Relaxed structures from a DFT study of interstitial Si at the 30° Shockley partial in Si (Fd-3m)

They can include metastable forms and reference structures, such as a clean host or a free molecule. Learned potentials proposed many of the starting structures, and made any amorphous part.

The defect in the dipole's cell (Si577, charge -2), relaxed in r2SCAN:
577
Lattice="20.5541 -18.8822 0.9265 19.5229 18.8822 -0.7957 0 0 15.3992" pbc="T T T"
Si 11.999 9.016 -0.307
Si 27.566 9.826 -0.271
Si 16.494 5.885 -0.157
Si 25.372 6.683 -0.198
Si 25.358 9.029 -0.194
Si 14.238 9.8 -0.192
Si 14.273 12.166 -0.156
Si 16.544 3.529 -0.096
Si 23.163 5.89 -0.146
Si 18.718 6.668 -0.134
Si 18.704 9.024 -0.139
Si 20.927 9.808 -0.138
Si 20.941 12.164 -0.1
Si 16.511 12.951 -0.098
Si 23.16 12.951 -0.13
Si 23.199 15.306 -0.056
Si 16.583 15.31 -0.009
Si 18.818 16.106 0
Si 12.381 -0.415 0.145
Si 14.552 0.385 0.068
Si 25.733 -2.726 0.228
Si 12.429 -2.781 0.272
Si 28.077 -6.666 0.402
Si 10.291 -6.034 0.438
Si 10.289 -3.725 0.442
Si 8.051 -6.724 0.557
Si 30.361 -6.012 0.562
Si 5.882 -2.774 0.678
Si 30.723 -3.749 0.889
Si 5.955 -0.393 0.856
Si 3.791 0.409 0.95
Si 32.833 -2.788 1.057
Si 39.551 -0.406 1.08
Si 37.357 0.395 1.135
Si 4.067 2.764 1.171
Si 32.845 -0.405 1.332
Si 6.336 3.528 1.251
Si 6.38 5.892 1.325
Si 33.117 3.608 1.433
Si 33.134 5.947 1.476
Si 8.629 6.644 1.521
Si 30.912 2.865 1.626
Si 28.697 6.716 1.591
Si 28.688 9.055 1.624
Si 10.9 9.784 1.621
Si 9.189 -0.624 1.722
Si 28.919 -0.401 1.729
Si 10.949 2.691 1.679
Si 26.532 3.556 1.745
Si 13.134 5.872 1.683
Si 26.496 5.906 1.712
Si 15.359 9.023 1.746
Si 24.248 9.805 1.742
Si 17.67 2.742 1.849
Si 24.335 2.752 1.817
Si 13.172 3.512 1.758
Si 19.886 3.529 1.846
Si 19.834 5.883 1.797
Si 15.364 6.663 1.756
Si 22.05 6.668 1.782
Si 22.033 9.02 1.782
Si 17.589 9.807 1.787
Si 17.614 12.166 1.829
Si 24.254 12.152 1.777
Si 19.841 12.954 1.838
Si 24.456 0.399 1.9
Si 19.9 15.311 1.921
Si 22.121 16.109 1.894
Si 15.595 -0.404 2.039
Si 22.255 -0.397 1.951
Si 11.249 0.366 2.043
Si 17.798 0.39 1.993
Si 17.962 -16.116 2.102
Si 20.189 -15.32 2.086
Si 20.172 -3.537 2.109
Si 15.729 -2.757 2.131
Si 22.385 -2.749 2.109
Si 20.242 -12.963 2.157
Si 15.823 -12.158 2.207
Si 22.473 -12.179 2.174
Si 15.826 -9.81 2.233
Si 22.492 -9.819 2.201
Si 18.042 -9.028 2.198
Si 24.726 -9.039 2.248
Si 18.02 -6.676 2.184
Si 24.713 -6.676 2.22
Si 13.576 -5.909 2.248
Si 20.236 -5.891 2.172
Si 13.532 -3.556 2.198
Si 26.932 -3.53 2.169
Si 11.388 -9.065 2.347
Si 26.948 -5.889 2.301
Si 9.173 -2.884 2.333
Si 30.922 0.61 2.267
Si 29.206 -9.857 2.41
Si 11.379 -6.726 2.374
Si 29.186 -2.76 2.364
Si 31.492 -6.738 2.527
Si 6.943 -5.955 2.501
Si 6.965 -3.616 2.553
Si 33.739 -5.941 2.709
Si 7.259 0.364 2.706
Si 33.944 -3.59 2.905
Si 36.144 -2.778 2.908
Si 2.72 -0.404 2.869
Si 0.528 0.4 2.925
Si 36.312 -0.412 3.073
Si 34.148 0.393 3.156
Si 7.48 2.704 3.159
Si 34.206 2.771 3.313
Si 32.025 6.713 3.418
Si 9.751 3.43 3.539
Si 29.788 3.703 3.512
Si 9.754 5.82 3.481
Si 29.784 6.015 3.525
Si 27.655 2.733 3.639
Si 11.995 6.625 3.594
Si 25.384 6.68 3.645
Si 12.008 8.995 3.569
Si 27.58 9.812 3.575
Si 27.715 0.344 3.701
Si 14.311 2.731 3.723
Si 23.222 3.533 3.743
Si 16.488 5.881 3.696
Si 23.173 5.886 3.701
Si 18.713 6.666 3.716
Si 18.702 9.023 3.713
Si 25.365 9.029 3.653
Si 14.243 9.791 3.674
Si 20.926 9.81 3.712
Si 14.275 12.155 3.718
Si 23.167 12.957 3.718
Si 25.528 -0.404 3.85
Si 21.015 2.744 3.776
Si 16.535 3.524 3.755
Si 20.946 12.167 3.751
Si 16.514 12.945 3.768
Si 23.22 15.313 3.793
Si 18.948 -0.398 3.907
Si 14.438 0.383 3.947
Si 21.149 0.392 3.875
Si 16.628 15.301 3.896
Si 18.843 16.105 3.886
Si 21.277 -16.114 4.005
Si 23.52 -15.321 4.029
Si 23.538 -3.542 4.041
Si 19.054 -2.751 4.023
Si 16.889 -15.309 4.053
Si 16.922 -12.955 4.116
Si 23.58 -12.962 4.102
Si 19.142 -12.171 4.092
Si 19.152 -9.815 4.119
Si 21.376 -9.033 4.123
Si 21.356 -6.677 4.104
Si 16.907 -5.896 4.11
Si 23.582 -5.897 4.129
Si 16.849 -3.544 4.054
Si 12.419 -2.777 4.127
Si 25.767 -2.748 4.064
Si 12.228 -0.433 4.05
Si 25.823 -12.187 4.167
Si 12.509 -9.837 4.243
Si 25.85 -9.819 4.188
Si 14.715 -9.033 4.167
Si 14.697 -6.684 4.16
Si 28.091 -9.038 4.304
Si 28.102 -6.658 4.254
Si 10.247 -5.915 4.295
Si 10.228 -3.553 4.305
Si 30.4 -3.463 4.348
Si 8.047 -6.724 4.407
Si 30.347 -5.854 4.372
Si 5.922 -2.791 4.522
Si 6.134 -0.429 4.646
Si 32.685 -2.737 4.713
Si 30.93 0.608 4.704
Si 3.926 0.393 4.756
Si 32.991 -0.394 5.042
Si 39.508 -0.405 4.979
Si 37.319 0.402 5.048
Si 4.086 2.757 5.011
Si 6.349 3.52 5.085
Si 6.389 5.889 5.167
Si 33.129 3.614 5.252
Si 33.138 5.951 5.322
Si 30.926 2.862 5.353
Si 8.634 6.648 5.367
Si 10.879 9.836 5.449
Si 10.921 2.676 5.547
Si 13.127 5.857 5.546
Si 28.692 6.722 5.483
Si 28.686 9.058 5.494
Si 28.962 -0.374 5.607
Si 13.158 3.493 5.619
Si 26.542 3.529 5.57
Si 19.834 5.884 5.642
Si 26.498 5.889 5.555
Si 15.36 6.652 5.613
Si 22.05 6.668 5.624
Si 15.36 9.012 5.606
Si 22.033 9.02 5.628
Si 17.591 9.799 5.643
Si 24.246 9.808 5.584
Si 24.25 12.154 5.628
Si 17.672 2.744 5.692
Si 24.338 2.743 5.667
Si 19.885 3.531 5.689
Si 17.619 12.158 5.685
Si 19.847 12.951 5.691
Si 22.144 16.109 5.749
Si 15.624 -0.406 5.841
Si 22.246 -0.402 5.819
Si 17.816 0.392 5.809
Si 24.446 0.39 5.778
Si 19.926 15.307 5.786
Si 20.188 -15.315 5.946
Si 22.398 -2.753 5.947
Si 17.96 -16.11 5.966
Si 20.241 -12.959 6.011
Si 22.471 -12.172 6.028
Si 18.043 -9.027 6.049
Si 18.019 -6.675 6.037
Si 20.236 -5.892 6.022
Si 13.534 -3.56 6.043
Si 20.18 -3.538 5.953
Si 26.928 -3.509 6.035
Si 15.727 -2.759 5.968
Si 11.094 0.346 5.993
Si 15.827 -12.155 6.053
Si 15.827 -9.807 6.083
Si 22.493 -9.813 6.053
Si 24.727 -9.031 6.1
Si 24.721 -6.668 6.07
Si 13.579 -5.912 6.089
Si 26.956 -5.874 6.145
Si 29.167 -2.685 6.15
Si 11.387 -9.069 6.171
Si 11.382 -6.732 6.174
Si 29.204 -9.852 6.257
Si 31.451 -6.663 6.346
Si 9.148 -2.872 6.312
Si 6.938 -5.957 6.355
Si 6.949 -3.621 6.433
Si 33.697 -5.902 6.547
Si 33.747 -3.533 6.667
Si 36.011 -2.766 6.716
Si 2.784 -0.402 6.673
Si 0.592 0.401 6.743
Si 7.095 0.394 6.66
Si 9.146 -0.62 6.969
Si 36.159 -0.398 6.951
Si 7.451 2.725 7.029
Si 33.95 0.423 7.055
Si 34.157 2.786 7.166
Si 29.839 3.557 7.346
Si 9.746 5.831 7.334
Si 32.027 6.719 7.267
Si 9.736 3.443 7.396
Si 29.824 5.915 7.366
Si 11.983 6.65 7.438
Si 11.989 9.031 7.402
Si 27.566 9.827 7.423
Si 27.831 0.424 7.547
Si 27.648 2.773 7.5
Si 16.496 5.882 7.547
Si 23.162 5.887 7.546
Si 25.368 6.686 7.473
Si 25.357 9.032 7.491
Si 14.23 9.81 7.513
Si 14.254 12.179 7.55
Si 14.328 2.727 7.57
Si 21.003 2.743 7.62
Si 16.545 3.527 7.604
Si 23.209 3.535 7.581
Si 18.72 6.665 7.567
Si 18.708 9.02 7.566
Si 20.93 9.806 7.563
Si 20.944 12.162 7.605
Si 16.498 12.954 7.605
Si 23.162 12.952 7.572
Si 25.619 -0.39 7.683
Si 21.101 0.39 7.718
Si 16.555 15.313 7.703
Si 23.21 15.306 7.654
Si 18.802 16.107 7.711
Si 12.381 -0.416 7.844
Si 18.901 -0.4 7.758
Si 14.552 0.383 7.767
Si 21.293 -16.113 7.852
Si 16.861 -15.315 7.907
Si 23.534 -15.322 7.872
Si 23.586 -12.963 7.947
Si 19.134 -12.174 7.943
Si 16.834 -3.542 7.898
Si 23.528 -3.533 7.891
Si 19.037 -2.752 7.859
Si 25.755 -2.738 7.917
Si 16.911 -12.958 7.968
Si 25.829 -12.192 8.013
Si 19.15 -9.817 7.97
Si 25.85 -9.822 8.036
Si 14.71 -9.034 8.017
Si 21.375 -9.032 7.974
Si 14.686 -6.685 8.012
Si 21.359 -6.675 7.953
Si 16.897 -5.895 7.96
Si 23.584 -5.891 7.977
Si 12.429 -2.782 7.971
Si 12.495 -9.817 8.093
Si 28.089 -6.655 8.103
Si 10.292 -6.034 8.137
Si 10.29 -3.726 8.141
Si 28.088 -9.035 8.154
Si 30.322 -5.826 8.225
Si 30.324 -3.433 8.159
Si 8.051 -6.724 8.254
Si 5.891 -2.773 8.383
Si 32.595 -2.715 8.581
Si 5.958 -0.392 8.559
Si 3.795 0.411 8.654
Si 39.547 -0.406 8.786
Si 37.353 0.396 8.844
Si 4.069 2.766 8.873
Si 32.822 -0.368 8.991
Si 6.337 3.531 8.952
Si 6.381 5.896 9.026
Si 33.111 3.613 9.13
Si 33.133 5.951 9.176
Si 8.629 6.651 9.222
Si 30.896 2.894 9.316
Si 28.693 6.728 9.286
Si 28.688 9.064 9.321
Si 10.871 9.851 9.299
Si 9.191 -0.625 9.424
Si 10.95 2.692 9.379
Si 26.505 3.6 9.397
Si 13.134 5.872 9.38
Si 26.483 5.939 9.387
Si 15.355 9.028 9.445
Si 24.252 9.803 9.434
Si 17.671 2.74 9.547
Si 24.323 2.759 9.505
Si 13.174 3.511 9.458
Si 19.887 3.526 9.542
Si 19.836 5.88 9.496
Si 15.363 6.666 9.456
Si 22.052 6.665 9.478
Si 22.037 9.017 9.48
Si 17.587 9.809 9.487
Si 17.608 12.168 9.527
Si 24.258 12.151 9.474
Si 19.837 12.954 9.537
Si 22.234 -0.395 9.633
Si 28.814 -0.35 9.56
Si 24.43 0.404 9.574
Si 19.892 15.311 9.621
Si 22.118 16.108 9.596
Si 15.596 -0.405 9.737
Si 11.251 0.367 9.743
Si 17.798 0.389 9.688
Si 17.96 -16.116 9.806
Si 20.188 -15.319 9.789
Si 20.15 -3.54 9.789
Si 15.731 -2.757 9.828
Si 22.351 -2.748 9.771
Si 20.241 -12.963 9.858
Si 15.822 -12.156 9.907
Si 22.472 -12.178 9.875
Si 15.824 -9.809 9.932
Si 22.49 -9.819 9.902
Si 18.04 -9.029 9.896
Si 24.723 -9.038 9.949
Si 18.017 -6.677 9.882
Si 24.708 -6.676 9.919
Si 13.577 -5.907 9.947
Si 20.232 -5.892 9.868
Si 13.533 -3.555 9.897
Si 26.886 -3.516 9.89
Si 30.877 0.636 9.914
Si 11.389 -9.062 10.046
Si 26.937 -5.879 9.996
Si 9.18 -2.885 10.035
Si 29.11 -2.677 9.995
Si 29.2 -9.849 10.107
Si 11.38 -6.724 10.073
Si 31.435 -6.642 10.197
Si 6.947 -5.956 10.201
Si 6.973 -3.618 10.256
Si 33.688 -5.899 10.393
Si 7.263 0.364 10.407
Si 33.713 -3.535 10.513
Si 35.993 -2.773 10.561
Si 2.718 -0.405 10.57
Si 0.526 0.399 10.627
Si 36.271 -0.417 10.763
Si 34.1 0.38 10.859
Si 7.483 2.705 10.859
Si 34.186 2.763 11.011
Si 32.026 6.721 11.119
Si 9.753 3.433 11.238
Si 29.778 3.735 11.206
Si 9.754 5.823 11.177
Si 29.783 6.04 11.223
Si 11.996 9.017 11.236
Si 27.586 0.543 11.344
Si 27.6 2.874 11.316
Si 11.991 6.641 11.278
Si 25.379 6.693 11.337
Si 25.363 9.037 11.35
Si 27.582 9.813 11.278
Si 14.314 2.73 11.422
Si 23.216 3.537 11.438
Si 16.489 5.88 11.393
Si 23.172 5.89 11.399
Si 18.715 6.665 11.415
Si 18.704 9.022 11.41
Si 14.23 9.812 11.36
Si 20.928 9.808 11.409
Si 14.252 12.182 11.396
Si 20.947 12.165 11.447
Si 23.169 12.952 11.416
Si 25.469 -0.374 11.539
Si 21.011 2.745 11.475
Si 16.538 3.523 11.454
Si 16.495 12.954 11.456
Si 16.549 15.314 11.549
Si 23.222 15.309 11.489
Si 18.944 -0.398 11.604
Si 14.443 0.383 11.647
Si 21.143 0.393 11.569
Si 18.79 16.106 11.559
Si 21.276 -16.115 11.706
Si 23.519 -15.322 11.73
Si 23.45 -3.54 11.712
Si 19.054 -2.751 11.719
Si 25.639 -2.732 11.717
Si 16.873 -15.317 11.752
Si 16.915 -12.961 11.815
Si 23.578 -12.963 11.803
Si 19.136 -12.175 11.791
Si 19.146 -9.819 11.819
Si 21.369 -9.037 11.823
Si 21.347 -6.681 11.803
Si 16.908 -5.894 11.809
Si 23.569 -5.895 11.824
Si 16.85 -3.543 11.753
Si 12.425 -2.776 11.829
Si 12.231 -0.432 11.751
Si 25.821 -12.188 11.868
Si 12.512 -9.83 11.943
Si 25.844 -9.82 11.888
Si 14.717 -9.029 11.867
Si 14.698 -6.681 11.861
Si 28.083 -6.658 11.948
Si 28.084 -9.037 12.004
Si 10.25 -5.914 11.996
Si 10.234 -3.553 12.007
Si 30.293 -3.418 12.011
Si 8.05 -6.723 12.108
Si 30.308 -5.816 12.089
Si 5.924 -2.793 12.22
Si 6.135 -0.43 12.344
Si 30.883 0.616 12.356
Si 32.585 -2.728 12.453
Si 3.927 0.392 12.455
Si 39.49 -0.407 12.671
Si 37.295 0.394 12.74
Si 4.087 2.756 12.71
Si 32.927 -0.395 12.754
Si 6.35 3.518 12.784
Si 6.389 5.886 12.865
Si 30.906 2.861 13.039
Si 33.114 3.605 12.954
Si 33.135 5.945 13.023
Si 8.635 6.646 13.065
Si 10.884 9.822 13.134
Si 28.804 -0.213 13.162
Si 10.922 2.676 13.245
Si 13.125 5.862 13.232
Si 28.693 6.727 13.191
Si 28.689 9.062 13.199
Si 13.158 3.496 13.313
Si 26.512 3.588 13.279
Si 19.837 5.883 13.344
Si 26.484 5.931 13.261
Si 15.358 6.657 13.304
Si 22.053 6.668 13.327
Si 15.355 9.019 13.289
Si 22.033 9.02 13.328
Si 17.588 9.804 13.334
Si 24.249 9.803 13.29
Si 24.251 12.15 13.329
Si 17.675 2.743 13.394
Si 24.325 2.761 13.372
Si 19.889 3.529 13.393
Si 17.614 12.163 13.371
Si 19.844 12.952 13.381
Si 22.13 16.108 13.432
Si 28.782 -2.505 13.525
Si 15.628 -0.406 13.544
Si 22.227 -0.396 13.523
Si 17.821 0.391 13.513
Si 24.417 0.407 13.482
Si 19.904 15.309 13.457
Si 20.179 -15.321 13.644
Si 17.949 -16.118 13.663
Si 20.235 -12.964 13.71
Si 22.465 -12.177 13.727
Si 18.041 -9.028 13.749
Si 18.017 -6.676 13.737
Si 20.233 -5.892 13.724
Si 13.54 -3.558 13.746
Si 20.168 -3.538 13.659
Si 26.716 -3.528 13.669
Si 15.736 -2.757 13.672
Si 22.379 -2.748 13.653
Si 11.096 0.347 13.692
Si 15.822 -12.159 13.753
Si 15.824 -9.809 13.783
Si 22.486 -9.819 13.752
Si 24.718 -9.039 13.8
Si 24.703 -6.676 13.769
Si 13.582 -5.91 13.79
Si 26.934 -5.881 13.835
Si 11.39 -9.066 13.872
Si 11.384 -6.729 13.875
Si 29.204 -9.855 13.951
Si 31.462 -6.683 14.02
Si 9.149 -2.872 14.011
Si 6.938 -5.959 14.055
Si 6.949 -3.622 14.132
Si 33.701 -5.905 14.251
Si 33.738 -3.54 14.381
Si 35.999 -2.769 14.414
Si 2.779 -0.404 14.366
Si 0.586 0.398 14.434
Si 7.095 0.393 14.359
Si 36.141 -0.401 14.648
Si 9.146 -0.619 14.667
Si 7.452 2.723 14.728
Si 33.921 0.4 14.766
Si 34.144 2.768 14.868
Si 9.747 5.828 15.031
Si 32.028 6.717 14.968
Si 9.736 3.441 15.094
Si 29.842 3.542 15.054
Si 29.829 5.904 15.07
Si 11.988 6.64 15.131
Si 27.785 0.485 15.207
Si 27.629 2.817 15.195
Si 30.064 -1.814 15.306
Si 14.326 2.73 15.268
Si 21.006 2.744 15.329
Si 23.212 3.539 15.296
Si 25.601 -0.374 15.383
Si 21.107 0.39 15.435
Si 21.29 -16.116 15.547
Si 18.906 -0.399 15.467
Si 16.85 -15.325 15.604
Si 23.531 -15.325 15.569
Si 23.583 -12.966 15.646
Si 19.13 -12.178 15.643
Si 16.841 -3.541 15.606
Si 23.514 -3.528 15.605
Si 19.046 -2.751 15.575
Si 16.906 -12.965 15.666
Si 25.827 -12.198 15.711
Si 19.148 -9.82 15.67
Si 25.847 -9.83 15.734
Si 14.71 -9.035 15.718
Si 21.372 -9.034 15.674
Si 14.688 -6.686 15.713
Si 21.356 -6.676 15.654
Si 16.898 -5.894 15.662
Si 23.581 -5.888 15.68
Si 12.495 -9.819 15.794
Si 28.087 -9.047 15.85
